Relaxed surfaces of Pd2MnLi (Fm-3m)

Miller indices refer to the conventional cell with roughly a = 6.1 Å. A slab's termination, or an adsorbate's site, needn't be the most stable one. Unless it was free, the lattice is the bulk crystal's, which may come from another functional.

A (110) slab (5 Li, 5 Mn and 10 Pd atoms, net moment 23.6 μB), relaxed in r2SCAN:
20
Lattice="4.3063 0 0 0 6.0901 0 0 0 22.8927" pbc="T T F"
Li 0 3.045 6.863
Mn 0 0 7.087
Pd 2.153 1.491 7.287
Pd 2.153 4.599 7.287
Li 2.153 0 9.32
Pd 0 1.53 9.261
Mn 2.153 3.045 9.328
Pd 0 4.56 9.261
Mn 0 0 11.446
Pd 2.153 1.508 11.446
Li 0 3.045 11.446
Pd 2.153 4.582 11.446
Li 2.153 0 13.572
Pd 0 1.53 13.632
Mn 2.153 3.045 13.565
Pd 0 4.56 13.632
Pd 2.153 1.491 15.606
Pd 2.153 4.599 15.606
Mn 0 0 15.806
Li 0 3.045 16.03

A (111) slab (3 Li, 3 Mn and 6 Pd atoms, net moment 14.2 μB), relaxed in r2SCAN with the first 4 atoms held:
12
Lattice="4.3063 0 0 -2.1532 3.7294 0 0 0 23.9493" pbc="T T F"
Li 2.153 1.243 10.656
Pd 0 0 11.535
Mn 0 2.486 12.414
Pd 2.153 1.243 13.293
Li 0 2.486 7.06
Pd 2.153 1.243 8.189
Mn 0 0 8.855
Pd 0 2.486 9.748
Li 0 0 14.147
Pd 0 2.486 15.059
Mn 2.153 1.243 15.939
Pd 0 0 16.613

A (331) slab (16 Li, 16 Mn and 32 Pd atoms, net moment 75.5 μB), relaxed in r2SCAN:
64
Lattice="4.3063 0 0 0 18.7709 0 0 0 25.4573" pbc="T T F"
Li 0 3.086 7.075
Pd 2.153 1.416 7.697
Pd 0 10.701 7.698
Mn 0 18.742 7.778
Mn 2.153 9.294 7.861
Li 2.153 6.288 8.217
Li 0 15.713 8.242
Pd 2.153 17.314 8.305
Pd 0 7.86 8.358
Pd 0 4.965 9.02
Pd 2.153 14.311 9.005
Mn 2.153 3.506 9.202
Mn 0 12.817 9.185
Pd 0 2.012 9.524
Pd 2.153 11.353 9.555
Li 2.153 0.491 9.971
Li 0 9.846 9.992
Pd 0 17.756 10.229
Pd 2.153 8.342 10.306
Mn 2.153 16.29 10.644
Mn 0 6.908 10.723
Pd 0 14.804 10.938
Pd 2.153 5.434 11.009
Li 2.153 13.31 11.324
Li 0 3.936 11.352
Pd 2.153 2.488 11.668
Pd 0 11.859 11.677
Mn 0 0.995 11.99
Mn 2.153 10.368 12.024
Pd 2.153 18.296 12.336
Pd 0 8.913 12.406
Li 0 16.792 12.685
Li 2.153 7.412 12.772
Pd 0 5.908 13.121
Pd 2.153 15.291 13.052
Mn 0 13.837 13.433
Mn 2.153 4.439 13.468
Pd 0 2.946 13.789
Pd 2.153 12.345 13.781
Li 2.153 1.498 14.105
Li 0 10.894 14.133
Pd 0 -0.001 14.448
Pd 2.153 9.4 14.519
Mn 2.153 17.296 14.734
Mn 0 7.915 14.814
Pd 2.153 6.449 15.229
Pd 0 15.863 15.151
Li 0 4.943 15.486
Li 2.153 14.358 15.465
Pd 2.153 3.422 15.933
Pd 0 12.852 15.902
Mn 0 1.928 16.255
Mn 2.153 11.388 16.272
Pd 2.153 0.469 16.438
Pd 0 9.894 16.452
Pd 2.153 16.345 17.099
Pd 0 6.89 17.152
Li 2.153 8.492 17.216
Li 0 17.917 17.24
Mn 0 14.911 17.597
Mn 2.153 5.462 17.68
Pd 0 4.018 17.76
Pd 2.153 13.504 17.759
Li 2.153 2.348 18.382

A (221) slab (11 Li, 11 Mn and 22 Pd atoms, net moment 51.8 μB), relaxed in r2SCAN:
44
Lattice="4.3063 0 0 0 12.919 0 0 0 25.4451" pbc="T T F"
Pd 2.153 1.292 7.349
Li 2.153 6.53 7.567
Mn 0 12.825 7.645
Li 0 9.87 8.347
Pd 2.153 11.451 8.293
Pd 0 4.959 8.367
Mn 2.153 3.542 8.63
Pd 0 2.111 9.138
Pd 2.153 8.628 9.281
Mn 0 7.196 9.63
Li 2.153 0.681 9.716
Pd 2.153 5.755 10.142
Pd 0 12.142 10.183
Li 0 4.278 10.734
Mn 2.153 10.758 10.743
Pd 2.153 2.868 11.196
Pd 0 9.322 11.196
Mn 0 1.428 11.692
Li 2.153 7.878 11.72
Pd 2.153 0.014 12.202
Pd 0 6.467 12.196
Mn 2.153 5.024 12.723
Li 0 11.484 12.723
Pd 0 3.581 13.25
Pd 2.153 10.034 13.243
Li 2.153 2.17 13.726
Mn 0 8.62 13.753
Pd 0 0.726 14.249
Pd 2.153 7.18 14.249
Li 0 5.77 14.711
Mn 2.153 12.21 14.702
Pd 2.153 4.293 15.303
Pd 0 10.825 15.263
Li 2.153 9.367 15.729
Mn 0 2.852 15.815
Pd 2.153 1.42 16.164
Pd 0 7.937 16.307
Mn 2.153 6.506 16.815
Li 0 0.178 17.098
Pd 0 5.089 17.078
Pd 2.153 11.516 17.152
Mn 0 10.142 17.8
Li 2.153 3.518 17.878
Pd 2.153 8.757 18.096
